Relaxed structures from a DFT study of an adlayer of Me-amd on Si-terminated CoSi2(111)

They can include metastable forms and reference structures, such as a clean host or a free molecule. Learned potentials proposed many of the starting structures, and made any amorphous part.

A slab (C8Co48H18N4Si96), relaxed in rev-vdW-DF2 with the first 72 atoms held:
174
Lattice="13.1029 0 0 -6.5515 11.3475 0 0 0 30" pbc="T T F"
Si 4.368 0 6
Si 10.919 0 6
Si 1.092 1.891 6
Si 7.643 1.891 6
Si -2.184 3.783 6
Si 4.368 3.783 6
Si 1.092 5.674 6
Si 7.643 5.674 6
Si -2.184 7.565 6
Si 4.368 7.565 6
Si -5.46 9.456 6
Si 1.092 9.456 6
Co 2.184 0 6.772
Co 8.735 0 6.772
Co -1.092 1.891 6.772
Co 5.46 1.891 6.772
Co 2.184 3.783 6.772
Co 8.735 3.783 6.772
Co -1.092 5.674 6.772
Co 5.459 5.674 6.772
Co -4.368 7.565 6.772
Co 2.184 7.565 6.772
Co -1.092 9.456 6.772
Co 5.459 9.456 6.772
Si 0 0 7.544
Si 6.551 0 7.544
Si 3.276 1.891 7.544
Si 9.827 1.891 7.544
Si 0 3.783 7.544
Si 6.551 3.783 7.544
Si -3.276 5.674 7.544
Si 3.276 5.674 7.544
Si 0 7.565 7.544
Si 6.551 7.565 7.544
Si -3.276 9.456 7.544
Si 3.276 9.456 7.544
Si 2.184 0 9.088
Si 8.735 0 9.088
Si -1.092 1.891 9.088
Si 5.46 1.891 9.088
Si 2.184 3.783 9.088
Si 8.735 3.783 9.088
Si -1.092 5.674 9.088
Si 5.459 5.674 9.088
Si -4.368 7.565 9.088
Si 2.184 7.565 9.088
Si -1.092 9.456 9.088
Si 5.459 9.456 9.088
Co 0 0 9.861
Co 6.551 0 9.861
Co 3.276 1.891 9.861
Co 9.827 1.891 9.861
Co 0 3.783 9.861
Co 6.551 3.783 9.861
Co -3.276 5.674 9.861
Co 3.276 5.674 9.861
Co 0 7.565 9.861
Co 6.551 7.565 9.861
Co -3.276 9.456 9.861
Co 3.276 9.456 9.861
Si 4.368 0 10.633
Si 10.919 0 10.633
Si 1.092 1.891 10.633
Si 7.643 1.891 10.633
Si -2.184 3.783 10.633
Si 4.368 3.783 10.633
Si 1.092 5.674 10.633
Si 7.643 5.674 10.633
Si -2.184 7.565 10.633
Si 4.368 7.565 10.633
Si -5.46 9.456 10.633
Si 1.092 9.456 10.633
Si 6.55 0.005 12.179
Si 3.279 1.897 12.179
Si 9.795 1.893 12.183
Si 0.007 3.78 12.176
Si 6.553 3.79 12.18
Si 3.292 5.645 12.187
Si -3.272 5.68 12.182
Si -0.007 7.559 12.184
Si 6.559 7.565 12.176
Si -3.257 9.479 12.191
Si 3.269 9.456 12.178
Si 6.556 11.335 12.18
Co 10.909 0.009 12.922
Co 1.093 1.888 12.923
Co -2.179 3.779 12.912
Co 1.101 5.668 12.93
Co 4.37 7.56 12.921
Co 1.084 9.454 12.925
Co 4.387 0.038 12.973
Co 7.604 1.89 12.982
Co 4.385 3.754 12.985
Co 7.653 5.686 12.955
Co -2.193 7.572 12.951
Co -5.436 9.443 12.959
Si 2.186 0.008 13.704
Si 12.008 1.887 13.692
Si 2.185 3.777 13.716
Si 8.739 3.782 13.671
Si -1.089 5.67 13.7
Si 5.467 5.678 13.693
Si 2.182 7.559 13.694
Si -1.097 9.462 13.718
Si 5.459 9.457 13.658
Si 2.176 11.342 13.706
Si -4.358 7.564 13.78
Si 5.46 1.906 13.851
Si 10.896 0.017 15.226
Si 1.062 1.896 15.217
Si -2.166 3.764 15.205
Si 1.1 5.668 15.239
Si 4.341 7.571 15.228
Si 1.084 9.435 15.217
Si 4.388 0.058 15.276
Si 7.596 1.886 15.31
Si 4.389 3.777 15.315
Si 7.666 5.69 15.274
Si -2.177 7.558 15.255
Si 7.644 9.43 15.265
Co 8.737 3.762 15.938
Co 5.431 9.47 15.925
Co 8.718 -0.001 16.011
Co 12.005 1.894 16.007
Co 2.186 3.789 16.022
Co -1.076 5.665 16.002
Co 5.466 5.707 15.973
Co 2.173 7.564 16.003
Co -1.128 9.459 16.029
Co -4.38 11.336 16.004
Co -4.341 7.529 16.161
Co 5.439 1.889 16.38
Si 13.08 0.003 16.642
Si 9.872 5.56 16.616
Si 3.264 9.463 16.648
Si 3.133 1.892 16.659
Si 9.833 1.895 16.668
Si -0.003 3.774 16.7
Si 6.586 3.848 16.719
Si 3.288 5.7 16.683
Si 0.013 7.565 16.667
Si 6.53 7.584 16.673
Si -3.283 9.517 16.688
Si 0.054 11.238 16.669
N -3.982 8.329 18.044
H 4.359 0.013 18.415
N 5.43 1.82 18.397
H -2.039 7.559 18.35
N 6.813 8.213 18.439
N 6.613 3.79 18.531
H 7.696 5.562 18.55
C 7.985 8.679 18.798
C -2.934 7.783 18.945
H 4.806 7.844 18.878
C 4.767 0.739 19.129
C 6.008 2.755 19.142
C 7.274 4.853 19.275
C 5.641 8.422 19.298
H 5.347 9.481 19.327
H -3.291 6.852 19.416
H 3.927 1.12 19.738
H -2.648 8.506 19.725
H 5.469 0.198 19.787
H 8.108 4.467 19.885
H 6.566 5.404 19.918
H -5.763 10.359 19.94
C -4.979 9.587 19.983
H -4.004 10.086 19.976
H 5.854 8.067 20.318
C 5.986 2.67 20.644
H -5.094 9.047 20.938
H 6.484 1.749 20.984
H 4.95 2.631 21.012
H 6.485 3.522 21.113

A slab (C8Co48H18N4Si96), relaxed in rev-vdW-DF2 with the first 72 atoms held:
174
Lattice="13.1029 0 0 -6.5515 11.3475 0 0 0 30" pbc="T T F"
Si 4.368 0 6
Si 10.919 0 6
Si 1.092 1.891 6
Si 7.643 1.891 6
Si -2.184 3.783 6
Si 4.368 3.783 6
Si 1.092 5.674 6
Si 7.643 5.674 6
Si -2.184 7.565 6
Si 4.368 7.565 6
Si -5.46 9.456 6
Si 1.092 9.456 6
Co 2.184 0 6.772
Co 8.735 0 6.772
Co -1.092 1.891 6.772
Co 5.46 1.891 6.772
Co 2.184 3.783 6.772
Co 8.735 3.783 6.772
Co -1.092 5.674 6.772
Co 5.459 5.674 6.772
Co -4.368 7.565 6.772
Co 2.184 7.565 6.772
Co -1.092 9.456 6.772
Co 5.459 9.456 6.772
Si 0 0 7.544
Si 6.551 0 7.544
Si 3.276 1.891 7.544
Si 9.827 1.891 7.544
Si 0 3.783 7.544
Si 6.551 3.783 7.544
Si -3.276 5.674 7.544
Si 3.276 5.674 7.544
Si 0 7.565 7.544
Si 6.551 7.565 7.544
Si -3.276 9.456 7.544
Si 3.276 9.456 7.544
Si 2.184 0 9.088
Si 8.735 0 9.088
Si -1.092 1.891 9.088
Si 5.46 1.891 9.088
Si 2.184 3.783 9.088
Si 8.735 3.783 9.088
Si -1.092 5.674 9.088
Si 5.459 5.674 9.088
Si -4.368 7.565 9.088
Si 2.184 7.565 9.088
Si -1.092 9.456 9.088
Si 5.459 9.456 9.088
Co 0 0 9.861
Co 6.551 0 9.861
Co 3.276 1.891 9.861
Co 9.827 1.891 9.861
Co 0 3.783 9.861
Co 6.551 3.783 9.861
Co -3.276 5.674 9.861
Co 3.276 5.674 9.861
Co 0 7.565 9.861
Co 6.551 7.565 9.861
Co -3.276 9.456 9.861
Co 3.276 9.456 9.861
Si 4.368 0 10.633
Si 10.919 0 10.633
Si 1.092 1.891 10.633
Si 7.643 1.891 10.633
Si -2.184 3.783 10.633
Si 4.368 3.783 10.633
Si 1.092 5.674 10.633
Si 7.643 5.674 10.633
Si -2.184 7.565 10.633
Si 4.368 7.565 10.633
Si -5.46 9.456 10.633
Si 1.092 9.456 10.633
Si 6.545 0.006 12.185
Si 13.092 -0.001 12.188
Si 3.275 1.889 12.181
Si 9.823 1.891 12.184
Si 0.013 3.773 12.182
Si 6.562 3.768 12.189
Si 3.282 5.676 12.18
Si 9.825 5.667 12.177
Si 0.014 7.583 12.18
Si 6.558 7.577 12.185
Si -3.286 9.458 12.185
Si 3.277 9.461 12.18
Co -2.177 3.783 12.926
Co 4.374 3.777 12.931
Co 1.094 5.685 12.927
Co 7.642 5.673 12.928
Co -2.184 7.555 12.913
Co 4.371 7.574 12.932
Co 4.353 0.001 12.951
Co 10.905 0.003 12.952
Co 1.099 1.87 12.96
Co 7.651 1.88 12.96
Co -5.462 9.47 12.959
Co 1.111 9.479 12.967
Si -1.09 1.894 13.705
Si 5.457 1.883 13.725
Si 2.187 3.785 13.671
Si 8.74 3.783 13.71
Si -1.082 5.673 13.699
Si 5.464 5.674 13.704
Si -4.368 7.564 13.702
Si 2.19 7.57 13.715
Si -1.094 9.45 13.654
Si 5.453 9.466 13.736
Si 8.734 0.014 13.791
Si -4.369 11.34 13.784
Si 10.883 0.005 15.248
Si -2.175 3.807 15.224
Si 4.389 3.783 15.247
Si 1.099 5.694 15.234
Si 7.637 5.676 15.235
Si -2.181 7.536 15.206
Si 4.388 7.547 15.227
Si 1.119 1.878 15.27
Si 7.645 1.893 15.281
Si 7.622 9.45 15.267
Si 1.126 9.489 15.278
Si -2.211 11.345 15.271
Co 2.198 3.803 15.941
Co -1.084 9.446 15.913
Co -1.071 1.895 16.003
Co 5.45 1.878 16.033
Co 8.724 3.807 16.016
Co -1.089 5.676 16.013
Co 5.465 5.668 16.013
Co 2.193 7.585 16.028
Co 8.726 7.552 16.005
Co 5.439 9.477 16.061
Co 8.759 0.047 16.186
Co -4.354 11.308 16.167
Si 9.879 2.012 16.64
Si -3.203 9.366 16.598
Si 6.533 0.002 16.698
Si 13.046 0.028 16.691
Si 3.289 1.905 16.708
Si 0.015 3.8 16.652
Si 6.537 3.778 16.709
Si -3.265 5.681 16.707
Si 3.276 5.686 16.662
Si -0.006 7.565 16.652
Si 6.537 7.55 16.679
Si 3.296 9.386 16.75
N 1.317 0.041 18.049
N 2.556 10.616 18.07
H 11.037 0.055 18.369
H 7.581 9.317 18.351
N 2.592 1.962 18.47
N 0.248 10.716 18.456
C 1.587 1.193 18.812
C 1.424 10.268 18.826
H 3.906 3.524 18.907
C -5.263 10.203 18.944
H -1.76 11.072 18.869
C 3.591 11.186 18.968
C 2.998 3.077 19.333
C -0.925 10.508 19.309
H 9.774 0.777 19.415
H 2.22 3.854 19.38
H -1.211 9.446 19.351
H -4.269 10.052 19.398
H 7.084 10.309 19.739
H 3.876 10.478 19.764
H 0.397 2.588 19.891
H -0.179 0.908 20.004
C 0.717 1.537 19.983
H 0.781 8.613 20.008
H 2.541 8.871 20.012
C 1.57 9.38 20.026
H 3.215 2.707 20.347
H -0.726 10.883 20.325
H 1.248 1.434 20.944
H 1.474 9.937 20.973

A slab (C8Co48H18N4Si96), relaxed in rev-vdW-DF2 with the first 72 atoms held:
174
Lattice="13.1029 0 0 -6.5515 11.3475 0 0 0 30" pbc="T T F"
Si 4.368 0 6
Si 10.919 0 6
Si 1.092 1.891 6
Si 7.643 1.891 6
Si -2.184 3.783 6
Si 4.368 3.783 6
Si 1.092 5.674 6
Si 7.643 5.674 6
Si -2.184 7.565 6
Si 4.368 7.565 6
Si -5.46 9.456 6
Si 1.092 9.456 6
Co 2.184 0 6.772
Co 8.735 0 6.772
Co -1.092 1.891 6.772
Co 5.46 1.891 6.772
Co 2.184 3.783 6.772
Co 8.735 3.783 6.772
Co -1.092 5.674 6.772
Co 5.459 5.674 6.772
Co -4.368 7.565 6.772
Co 2.184 7.565 6.772
Co -1.092 9.456 6.772
Co 5.459 9.456 6.772
Si 0 0 7.544
Si 6.551 0 7.544
Si 3.276 1.891 7.544
Si 9.827 1.891 7.544
Si 0 3.783 7.544
Si 6.551 3.783 7.544
Si -3.276 5.674 7.544
Si 3.276 5.674 7.544
Si 0 7.565 7.544
Si 6.551 7.565 7.544
Si -3.276 9.456 7.544
Si 3.276 9.456 7.544
Si 2.184 0 9.088
Si 8.735 0 9.088
Si -1.092 1.891 9.088
Si 5.46 1.891 9.088
Si 2.184 3.783 9.088
Si 8.735 3.783 9.088
Si -1.092 5.674 9.088
Si 5.459 5.674 9.088
Si -4.368 7.565 9.088
Si 2.184 7.565 9.088
Si -1.092 9.456 9.088
Si 5.459 9.456 9.088
Co 0 0 9.861
Co 6.551 0 9.861
Co 3.276 1.891 9.861
Co 9.827 1.891 9.861
Co 0 3.783 9.861
Co 6.551 3.783 9.861
Co -3.276 5.674 9.861
Co 3.276 5.674 9.861
Co 0 7.565 9.861
Co 6.551 7.565 9.861
Co -3.276 9.456 9.861
Co 3.276 9.456 9.861
Si 4.368 0 10.633
Si 10.919 0 10.633
Si 1.092 1.891 10.633
Si 7.643 1.891 10.633
Si -2.184 3.783 10.633
Si 4.368 3.783 10.633
Si 1.092 5.674 10.633
Si 7.643 5.674 10.633
Si -2.184 7.565 10.633
Si 4.368 7.565 10.633
Si -5.46 9.456 10.633
Si 1.092 9.456 10.633
Si 6.531 0.004 12.184
Si 13.095 0 12.185
Si 3.273 1.886 12.178
Si 9.829 1.89 12.18
Si 0.021 3.763 12.184
Si 6.561 3.769 12.186
Si 3.278 5.675 12.179
Si 9.825 5.667 12.175
Si 0.01 7.582 12.179
Si 6.565 7.59 12.189
Si -3.284 9.459 12.181
Si 3.273 9.461 12.178
Co 10.905 0.001 12.942
Co -2.173 3.783 12.922
Co 4.369 3.777 12.928
Co 1.093 5.681 12.924
Co 7.64 5.676 12.927
Co -2.187 7.556 12.912
Co 4.37 7.571 12.926
Co 1.107 1.858 12.976
Co 7.657 1.877 12.952
Co -5.45 9.489 12.98
Co 1.106 9.479 12.964
Co -2.217 11.345 12.979
Si -1.092 1.893 13.698
Si 5.459 1.885 13.69
Si 2.189 3.784 13.681
Si 8.743 3.786 13.7
Si -1.081 5.674 13.696
Si 5.463 5.672 13.696
Si -4.366 7.565 13.704
Si 2.186 7.569 13.709
Si -1.095 9.447 13.66
Si 5.45 9.46 13.72
Si 2.18 0.001 13.847
Si 8.734 0.009 13.778
Si 10.89 -0.001 15.231
Si -2.166 3.81 15.218
Si 4.387 3.783 15.246
Si 1.097 5.688 15.231
Si 7.639 5.678 15.233
Si -2.183 7.529 15.201
Si 4.38 7.528 15.217
Si 4.319 0.014 15.315
Si 1.134 1.883 15.302
Si 7.671 1.893 15.266
Si -5.463 9.461 15.293
Si 1.11 9.484 15.273
Co -1.108 9.45 15.918
Co -1.071 1.901 15.991
Co 5.482 1.881 15.969
Co 2.196 3.8 15.956
Co 8.74 3.811 16.005
Co -1.085 5.675 16.01
Co 5.466 5.664 16.003
Co 2.185 7.581 16.02
Co 8.722 7.556 16.012
Co 5.429 9.449 16.034
Co 8.77 0.041 16.171
Co -4.372 11.34 16.371
Si 12.998 0.006 16.599
Si 9.877 2.007 16.63
Si -0.012 7.57 16.648
Si -3.21 9.345 16.627
Si 6.546 0.002 16.673
Si 3.326 1.958 16.736
Si 0.019 3.804 16.67
Si 6.556 3.777 16.68
Si -3.261 5.685 16.7
Si 3.274 5.685 16.67
Si 6.53 7.545 16.682
Si 3.29 9.377 16.731
N 2.569 10.598 18.047
H 11.051 0.043 18.37
H -5.429 9.428 18.4
N 0.261 10.713 18.435
N -4.49 11.312 18.391
N 3.208 1.957 18.549
H 4.364 3.691 18.615
C 1.432 10.25 18.799
H -1.753 11.043 18.848
C 3.596 11.172 18.955
C 2.534 0.953 19.142
C -5.133 10.208 19.109
C 3.794 3.057 19.308
C -0.908 10.503 19.294
H 9.771 0.762 19.397
H -1.177 9.438 19.357
H -6.043 10.538 19.642
H 3.022 3.687 19.779
H -4.447 9.747 19.843
H 3.872 10.466 19.754
H 0.789 8.577 19.953
H 2.547 8.846 19.977
C 1.574 9.349 19.988
H 4.496 2.692 20.076
H -0.709 10.899 20.303
C 2.334 0.954 20.634
H 1.266 0.838 20.872
H 1.464 9.893 20.941
H 2.858 0.106 21.103
H 2.691 1.878 21.095

A slab (C12Co48H27N6Si96), relaxed in rev-vdW-DF2 with the first 72 atoms held:
189
Lattice="13.1029 0 0 -6.5515 11.3475 0 0 0 30" pbc="T T F"
Si 4.368 0 6
Si 10.919 0 6
Si 1.092 1.891 6
Si 7.643 1.891 6
Si -2.184 3.783 6
Si 4.368 3.783 6
Si 1.092 5.674 6
Si 7.643 5.674 6
Si -2.184 7.565 6
Si 4.368 7.565 6
Si -5.46 9.456 6
Si 1.092 9.456 6
Co 2.184 0 6.772
Co 8.735 0 6.772
Co -1.092 1.891 6.772
Co 5.46 1.891 6.772
Co 2.184 3.783 6.772
Co 8.735 3.783 6.772
Co -1.092 5.674 6.772
Co 5.459 5.674 6.772
Co -4.368 7.565 6.772
Co 2.184 7.565 6.772
Co -1.092 9.456 6.772
Co 5.459 9.456 6.772
Si 0 0 7.544
Si 6.551 0 7.544
Si 3.276 1.891 7.544
Si 9.827 1.891 7.544
Si 0 3.783 7.544
Si 6.551 3.783 7.544
Si -3.276 5.674 7.544
Si 3.276 5.674 7.544
Si 0 7.565 7.544
Si 6.551 7.565 7.544
Si -3.276 9.456 7.544
Si 3.276 9.456 7.544
Si 2.184 0 9.088
Si 8.735 0 9.088
Si -1.092 1.891 9.088
Si 5.46 1.891 9.088
Si 2.184 3.783 9.088
Si 8.735 3.783 9.088
Si -1.092 5.674 9.088
Si 5.459 5.674 9.088
Si -4.368 7.565 9.088
Si 2.184 7.565 9.088
Si -1.092 9.456 9.088
Si 5.459 9.456 9.088
Co 0 0 9.861
Co 6.551 0 9.861
Co 3.276 1.891 9.861
Co 9.827 1.891 9.861
Co 0 3.783 9.861
Co 6.551 3.783 9.861
Co -3.276 5.674 9.861
Co 3.276 5.674 9.861
Co 0 7.565 9.861
Co 6.551 7.565 9.861
Co -3.276 9.456 9.861
Co 3.276 9.456 9.861
Si 4.368 0 10.633
Si 10.919 0 10.633
Si 1.092 1.891 10.633
Si 7.643 1.891 10.633
Si -2.184 3.783 10.633
Si 4.368 3.783 10.633
Si 1.092 5.674 10.633
Si 7.643 5.674 10.633
Si -2.184 7.565 10.633
Si 4.368 7.565 10.633
Si -5.46 9.456 10.633
Si 1.092 9.456 10.633
Si 6.541 0.001 12.184
Si 13.095 0.001 12.185
Si 3.283 1.901 12.184
Si 9.828 1.883 12.182
Si 0.014 3.772 12.176
Si 6.555 3.77 12.186
Si 3.281 5.678 12.181
Si 9.809 5.67 12.176
Si 0.006 7.584 12.176
Si 6.556 7.576 12.184
Si 3.283 9.449 12.184
Si -3.281 9.46 12.181
Co 4.353 0.005 12.949
Co 7.648 1.876 12.949
Co -2.174 3.782 12.914
Co 1.088 5.685 12.917
Co -2.189 7.558 12.914
Co 1.103 1.873 12.959
Co 4.378 3.793 12.95
Co 7.618 5.678 12.958
Co 4.379 7.559 12.953
Co -5.457 9.471 12.952
Co 1.108 9.475 12.958
Co 4.359 11.342 12.952
Si -1.089 1.891 13.699
Si 5.46 1.892 13.726
Si 2.183 3.791 13.665
Si 8.74 3.781 13.66
Si -1.092 5.674 13.685
Si 2.186 7.568 13.703
Si 8.734 7.565 13.698
Si -1.095 9.452 13.663
Si 5.462 9.457 13.736
Si 2.19 -0.001 13.778
Si 8.736 0.006 13.776
Si 5.454 5.671 13.779
Si -2.163 3.791 15.205
Si 1.071 5.684 15.206
Si -2.185 7.539 15.205
Si 4.386 7.543 15.245
Si -5.453 9.48 15.244
Si 4.341 11.337 15.244
Si 4.346 0.003 15.268
Si 1.114 1.859 15.266
Si 7.648 1.867 15.269
Si 4.381 3.794 15.268
Si 7.604 5.667 15.265
Si 1.107 9.489 15.265
Co 2.178 3.779 15.933
Co 8.736 3.784 15.928
Co -1.09 9.449 15.93
Co -1.068 1.88 16.004
Co 5.459 1.888 16.031
Co -1.094 5.671 16.006
Co 8.714 7.545 16.004
Co 2.178 7.588 16.009
Co 5.46 9.452 16.065
Co 8.753 0.034 16.168
Co 5.416 5.667 16.172
Co -4.346 11.309 16.172
Si 9.879 1.998 16.602
Si 0.004 3.793 16.649
Si -3.268 5.662 16.648
Si 3.156 5.663 16.606
Si -0.013 7.56 16.65
Si -3.208 9.356 16.603
Si 6.529 0.013 16.709
Si 13.05 0.014 16.69
Si 3.3 1.9 16.711
Si 6.549 3.753 16.706
Si 6.59 7.598 16.692
Si 3.289 9.402 16.692
N 1.327 0.044 18.056
N 5.926 6.382 18.057
N 2.569 10.581 18.057
H 11.045 0.03 18.36
H 4.278 7.656 18.361
H 7.601 9.327 18.36
N 2.586 1.976 18.467
N 6.972 4.327 18.463
N 0.266 10.704 18.465
C 1.581 1.204 18.809
C 6.803 5.582 18.81
C 1.437 10.221 18.81
H 7.672 2.414 18.889
H 3.895 3.536 18.897
H -1.74 11.056 18.893
C 4.92 6.992 18.957
C -5.247 10.215 18.956
C 3.598 11.152 18.956
C 2.985 3.092 19.327
C 7.742 3.422 19.321
C -0.901 10.49 19.324
H 9.779 0.74 19.411
H 8.804 3.707 19.361
H 2.208 3.871 19.366
H 4.293 6.206 19.413
H -1.187 9.428 19.363
H -4.252 10.066 19.409
H 0.356 2.607 19.84
H 5.393 7.595 19.752
H 7.099 10.323 19.752
H 3.884 10.443 19.753
H 8.625 5.933 19.853
H 0.83 8.47 19.859
H -0.198 0.922 19.984
C 0.691 1.563 19.963
C 7.554 6.17 19.968
H 7.449 7.261 19.987
H 2.569 8.823 19.986
C 1.573 9.278 19.969
H 3.2 2.728 20.345
H 7.318 3.415 20.339
H -0.695 10.859 20.342
H 1.208 1.489 20.934
H 7.222 5.762 20.937
H 1.389 9.772 20.938

A slab (C12Co48H27N6Si96), relaxed in rev-vdW-DF2 with the first 72 atoms held:
189
Lattice="13.1029 0 0 -6.5515 11.3475 0 0 0 30" pbc="T T F"
Si 4.368 0 6
Si 10.919 0 6
Si 1.092 1.891 6
Si 7.643 1.891 6
Si -2.184 3.783 6
Si 4.368 3.783 6
Si 1.092 5.674 6
Si 7.643 5.674 6
Si -2.184 7.565 6
Si 4.368 7.565 6
Si -5.46 9.456 6
Si 1.092 9.456 6
Co 2.184 0 6.772
Co 8.735 0 6.772
Co -1.092 1.891 6.772
Co 5.46 1.891 6.772
Co 2.184 3.783 6.772
Co 8.735 3.783 6.772
Co -1.092 5.674 6.772
Co 5.459 5.674 6.772
Co -4.368 7.565 6.772
Co 2.184 7.565 6.772
Co -1.092 9.456 6.772
Co 5.459 9.456 6.772
Si 0 0 7.544
Si 6.551 0 7.544
Si 3.276 1.891 7.544
Si 9.827 1.891 7.544
Si 0 3.783 7.544
Si 6.551 3.783 7.544
Si -3.276 5.674 7.544
Si 3.276 5.674 7.544
Si 0 7.565 7.544
Si 6.551 7.565 7.544
Si -3.276 9.456 7.544
Si 3.276 9.456 7.544
Si 2.184 0 9.088
Si 8.735 0 9.088
Si -1.092 1.891 9.088
Si 5.46 1.891 9.088
Si 2.184 3.783 9.088
Si 8.735 3.783 9.088
Si -1.092 5.674 9.088
Si 5.459 5.674 9.088
Si -4.368 7.565 9.088
Si 2.184 7.565 9.088
Si -1.092 9.456 9.088
Si 5.459 9.456 9.088
Co 0 0 9.861
Co 6.551 0 9.861
Co 3.276 1.891 9.861
Co 9.827 1.891 9.861
Co 0 3.783 9.861
Co 6.551 3.783 9.861
Co -3.276 5.674 9.861
Co 3.276 5.674 9.861
Co 0 7.565 9.861
Co 6.551 7.565 9.861
Co -3.276 9.456 9.861
Co 3.276 9.456 9.861
Si 4.368 0 10.633
Si 10.919 0 10.633
Si 1.092 1.891 10.633
Si 7.643 1.891 10.633
Si -2.184 3.783 10.633
Si 4.368 3.783 10.633
Si 1.092 5.674 10.633
Si 7.643 5.674 10.633
Si -2.184 7.565 10.633
Si 4.368 7.565 10.633
Si -5.46 9.456 10.633
Si 1.092 9.456 10.633
Si -0.005 0.007 12.18
Si 3.287 1.909 12.18
Si 9.831 1.885 12.176
Si 0.022 3.763 12.177
Si 6.553 3.773 12.178
Si 3.279 5.673 12.177
Si 9.797 5.668 12.177
Si 0.005 7.582 12.173
Si 6.563 7.587 12.186
Si 3.288 9.436 12.186
Si -3.281 9.458 12.175
Si -0.021 11.345 12.179
Co 7.652 1.875 12.941
Co -2.172 3.784 12.908
Co 1.089 5.682 12.912
Co -2.192 7.552 12.908
Co 4.357 11.343 12.937
Co 1.113 1.865 12.974
Co 4.379 3.807 12.975
Co 7.604 5.681 12.972
Co 4.389 7.535 12.966
Co -5.448 9.491 12.962
Co 1.108 9.474 12.954
Co -2.216 11.346 12.968
Si -1.089 1.893 13.689
Si 5.463 1.889 13.667
Si 2.183 3.792 13.677
Si 8.739 3.78 13.655
Si -1.09 5.673 13.68
Si -4.368 7.567 13.69
Si 2.181 7.564 13.697
Si -1.096 9.446 13.657
Si 5.456 9.457 13.706
Si 2.187 0.009 13.82
Si 8.736 0.002 13.759
Si 5.46 5.662 13.827
Si 10.89 0.001 15.22
Si -2.154 3.795 15.197
Si 1.067 5.683 15.2
Si -2.185 7.523 15.192
Si 4.316 0.003 15.3
Si 1.137 1.871 15.299
Si 7.67 1.869 15.258
Si 4.399 3.803 15.31
Si 7.602 5.652 15.291
Si 4.378 7.498 15.262
Si -5.442 9.492 15.253
Si 1.095 9.484 15.258
Co 5.473 1.872 15.93
Co 2.192 3.794 15.948
Co 8.752 3.789 15.921
Co -1.113 9.442 15.921
Co -1.063 1.892 15.987
Co -1.091 5.667 16.003
Co 8.718 7.545 15.992
Co 2.171 7.585 16.003
Co 5.429 9.445 16.016
Co 8.763 0.033 16.151
Co 5.446 5.663 16.36
Co -4.371 11.317 16.353
Si 13 0 16.592
Si 9.884 1.999 16.599
Si 3.135 5.683 16.646
Si -0.02 7.56 16.64
Si 6.593 7.64 16.59
Si -3.211 9.331 16.613
Si 6.536 -0.001 16.663
Si 3.313 1.935 16.724
Si 6.595 3.708 16.707
Si 0.015 3.799 16.662
Si -3.265 5.662 16.655
Si 3.276 9.396 16.677
N 2.575 10.578 18.035
H 11.059 0.02 18.351
N 5.571 5.82 18.379
H 4.344 7.524 18.413
H 7.604 9.408 18.363
N 0.266 10.698 18.427
N -4.501 11.259 18.374
N 3.133 1.937 18.543
N 6.764 3.858 18.517
H 7.679 1.996 18.567
H 3.999 3.821 18.606
C 1.437 10.224 18.784
H -1.744 11.036 18.848
C 3.611 11.133 18.941
C 2.506 0.902 19.131
C 6.261 4.953 19.114
C 4.912 6.901 19.115
C -5.105 10.131 19.086
C 7.461 2.819 19.261
C 3.59 3.086 19.309
C -0.899 10.494 19.292
H 9.795 0.712 19.413
H -1.174 9.431 19.36
H 5.636 7.558 19.632
H 8.423 3.175 19.668
H -4.364 9.6 19.712
H 3.899 10.411 19.723
H -5.944 10.453 19.73
H 2.759 3.576 19.846
H 4.202 6.502 19.863
H 0.811 8.506 19.875
H 4.384 2.813 20.026
H 2.558 8.825 19.968
C 1.57 9.3 19.957
H 6.839 2.416 20.08
H -0.693 10.891 20.3
C 2.337 0.872 20.628
C 6.46 5.174 20.589
H 6.885 6.173 20.767
H 1.27 0.959 20.892
H 1.413 9.816 20.919
H 7.135 4.433 21.027
H -3.86 11.265 21.044
H 2.876 1.685 21.121
H 5.5 5.132 21.129
